Relaxed point defects in Co14Ni (P42/mnm)

Each is one defect in a periodic cell, named by the atoms that it adds and removes. Nearby atoms may have rearranged, and its site needn't be the most stable one. Unless it was free, the lattice is the bulk crystal's, which may come from another functional.

Cu in place of one Co atom (Co83CuNi6, net moment 157.8 μB), relaxed in r2SCAN:
90
Lattice="0 8.5284 4.4836 -8.5284 0 4.4836 0 0 13.4509" pbc="T T T"
Co -3.121 0.32 2.247
Co -0.835 0.838 2.244
Co -0.3 3.123 2.231
Co -2.715 2.722 3.369
Co -2.249 0.566 4.485
Co -4.577 1.145 4.484
Co -0.566 2.254 4.478
Co -5.045 3.427 4.486
Co -1.131 4.579 4.48
Co -3.405 5.114 4.484
Co -6.984 1.56 5.61
Co -2.719 2.722 5.598
Co -1.539 6.986 5.611
Co -3.119 0.317 6.721
Co -0.836 0.841 6.727
Co -4.828 2.013 6.733
Co -0.314 3.122 6.721
Ni -4.258 4.271 6.72
Co -2.005 4.835 6.727
Co -3.696 6.523 6.716
Co -6.506 3.698 6.778
Co -6.984 1.537 7.842
Co -1.545 6.985 7.841
Co -2.719 2.724 7.853
Co -5.796 5.819 7.856
Ni -0.003 0.007 8.966
Co -2.254 0.571 8.965
Co -4.578 1.143 8.972
Co -0.569 2.264 8.971
Co -5.088 3.428 8.966
Co -7.377 3.947 8.984
Co -1.138 4.581 8.972
Co -3.42 5.106 8.972
Co -7.956 6.275 8.967
Co -3.946 7.387 8.968
Co -6.272 7.966 8.972
Ni -8.523 8.527 8.965
Ni 0.001 8.527 8.975
Co -6.983 1.543 10.096
Co -2.712 2.721 10.085
Co -5.806 5.813 10.084
Co -1.542 6.98 10.096
Co -3.12 0.319 11.211
Co -0.837 0.839 11.21
Co -4.83 2.013 11.208
Co -0.301 3.12 11.228
Co -6.51 3.696 11.212
Ni -4.26 4.268 11.207
Co -2.008 4.832 11.214
Co -8.21 5.407 11.21
Co -3.695 6.52 11.213
Co -7.687 7.691 11.211
Co -5.403 8.217 11.21
Co -6.984 1.548 12.324
Co -2.728 2.719 12.337
Co -5.808 5.812 12.335
Co -1.542 6.987 12.324
Co -4.58 1.142 13.447
Co -7.382 3.952 13.437
Co -3.419 5.107 13.448
Co -6.275 7.962 13.449
Co -2.249 0.558 13.454
Co -0.607 2.234 13.455
Co -5.092 3.431 13.453
Co -1.157 4.58 13.454
Co -7.962 6.277 13.451
Co -3.946 7.388 13.454
Co -6.988 1.542 14.577
Co -2.731 2.722 14.567
Co -5.802 5.818 14.564
Co -1.545 6.989 14.58
Co -6.509 3.698 15.641
Co -4.831 2.011 15.688
Ni -4.26 4.27 15.704
Co -2.006 4.835 15.69
Co -8.199 5.401 15.694
Co -3.697 6.521 15.701
Co -7.687 7.688 15.703
Co -5.406 8.216 15.691
Co -6.983 1.56 16.81
Co -5.823 5.802 16.821
Co -1.538 6.982 16.809
Cu -7.378 3.927 17.935
Co -7.971 6.296 17.937
Co -3.962 7.386 17.934
Co -6.28 7.967 17.935
Co -5.822 5.801 19.051
Co -8.198 5.4 20.177
Co -7.688 7.689 20.168
Co -5.408 8.215 20.18

Cu in place of one Ni atom (Co84CuNi5, net moment 159 μB), relaxed in r2SCAN:
90
Lattice="0 8.5284 4.4836 -8.5284 0 4.4836 0 0 13.4509" pbc="T T T"
Co -3.119 0.318 2.237
Co -0.314 3.123 2.237
Co -0.833 0.837 2.282
Co -2.718 2.722 3.369
Cu -8.525 0.001 4.485
Co -2.249 0.567 4.478
Co -4.568 1.149 4.485
Co -0.562 2.253 4.477
Co -5.098 3.429 4.485
Co -1.145 4.573 4.486
Co -3.425 5.102 4.485
Co -6.965 1.559 5.608
Co -2.711 2.716 5.6
Co -1.555 6.97 5.609
Co -3.117 0.318 6.726
Co -0.838 0.843 6.726
Co -4.827 2.012 6.732
Co -0.313 3.121 6.725
Co -6.515 3.697 6.729
Ni -4.259 4.264 6.722
Co -2.008 4.832 6.733
Co -3.693 6.519 6.729
Co -6.987 1.54 7.84
Co -1.535 6.991 7.841
Co -2.716 2.72 7.854
Co -5.801 5.805 7.854
Ni -8.524 0.001 8.993
Co -2.251 0.568 8.974
Co -4.576 1.143 8.968
Co -0.564 2.256 8.974
Co -5.1 3.427 8.967
Co -7.381 3.955 8.969
Co -1.139 4.58 8.968
Co -3.423 5.104 8.968
Co -7.956 6.263 8.967
Co -3.951 7.385 8.97
Co -6.258 7.961 8.966
Co -6.978 1.551 10.095
Co -2.719 2.723 10.084
Co -5.805 5.809 10.083
Co -1.546 6.982 10.095
Co -3.119 0.317 11.217
Co -0.835 0.839 11.17
Co -4.829 2.012 11.207
Co -0.313 3.123 11.215
Co -6.515 3.699 11.213
Ni -4.262 4.266 11.21
Co -2.008 4.833 11.207
Co -8.21 5.408 11.205
Co -3.695 6.519 11.213
Co -7.687 7.691 11.25
Co -5.404 8.214 11.204
Co -6.976 1.549 12.325
Co -2.718 2.723 12.337
Co -5.805 5.808 12.337
Co -1.545 6.98 12.326
Ni -8.527 0.003 13.425
Co -7.96 6.276 13.447
Co -6.272 7.964 13.446
Co -2.264 0.571 13.454
Co -4.572 1.146 13.451
Co -0.566 2.269 13.453
Co -5.1 3.428 13.453
Co -7.384 3.951 13.452
Co -1.142 4.577 13.452
Co -3.424 5.104 13.453
Co -3.947 7.389 13.453
Co -6.987 1.54 14.579
Co -2.722 2.726 14.566
Co -5.807 5.812 14.566
Co -1.535 6.992 14.58
Co -4.83 2.012 15.691
Co -6.515 3.7 15.687
Ni -4.263 4.268 15.699
Co -2.008 4.835 15.691
Co -8.21 5.41 15.695
Co -3.695 6.52 15.687
Co -7.684 7.689 15.692
Co -5.406 8.214 15.694
Co -6.969 1.562 16.811
Co -5.811 5.816 16.82
Co -1.557 6.972 16.812
Co -7.378 3.959 17.933
Co -7.96 6.278 17.943
Co -3.954 7.382 17.933
Co -6.274 7.965 17.943
Co -5.805 5.809 19.052
Co -7.69 7.694 20.138
Co -8.21 5.409 20.183
Co -5.404 8.214 20.182
